Relaxed surfaces of Nb10O23 (C2/m)

Miller indices refer to the conventional cell with roughly a = 13.0 Å, b = 3.9 Å, c = 18.2 Å, beta = 97.2°. A slab's termination, or an adsorbate's site, needn't be the most stable one. Unless it was free, the lattice is the bulk crystal's, which may come from another functional.

A (001) slab (Nb10O23, net moment 1.4 μB), relaxed in r2SCAN:
33
Lattice="3.8602 0 0 -1.9301 6.4603 0 0 0 31.3144" pbc="T T F"
O 1.93 2.398 7.427
O 0 4.064 7.428
O -1.93 6.46 7.455
Nb 0 1.898 7.894
Nb 1.93 4.561 7.895
O 0 1.891 9.651
O 1.93 4.568 9.652
O 1.93 2.37 11.659
O 0 4.087 11.66
O 1.93 6.459 11.688
Nb 0 1.889 11.832
Nb 1.93 4.567 11.836
O 0 1.913 13.666
O 1.93 4.546 13.668
O 0 0 15.657
Nb 0 1.889 15.655
O 1.93 2.363 15.655
O 0 4.097 15.66
Nb 1.93 4.571 15.66
O 0 1.915 17.647
O 1.93 4.547 17.649
Nb 0 1.893 19.479
Nb 1.93 4.571 19.482
O 0 0.002 19.627
O 1.93 2.373 19.655
O 0 4.09 19.656
O 0 1.893 21.662
O 1.93 4.57 21.663
Nb 0 1.9 23.419
Nb 1.93 4.563 23.42
O 0 0.001 23.859
O 1.93 2.396 23.886
O 0 4.062 23.887
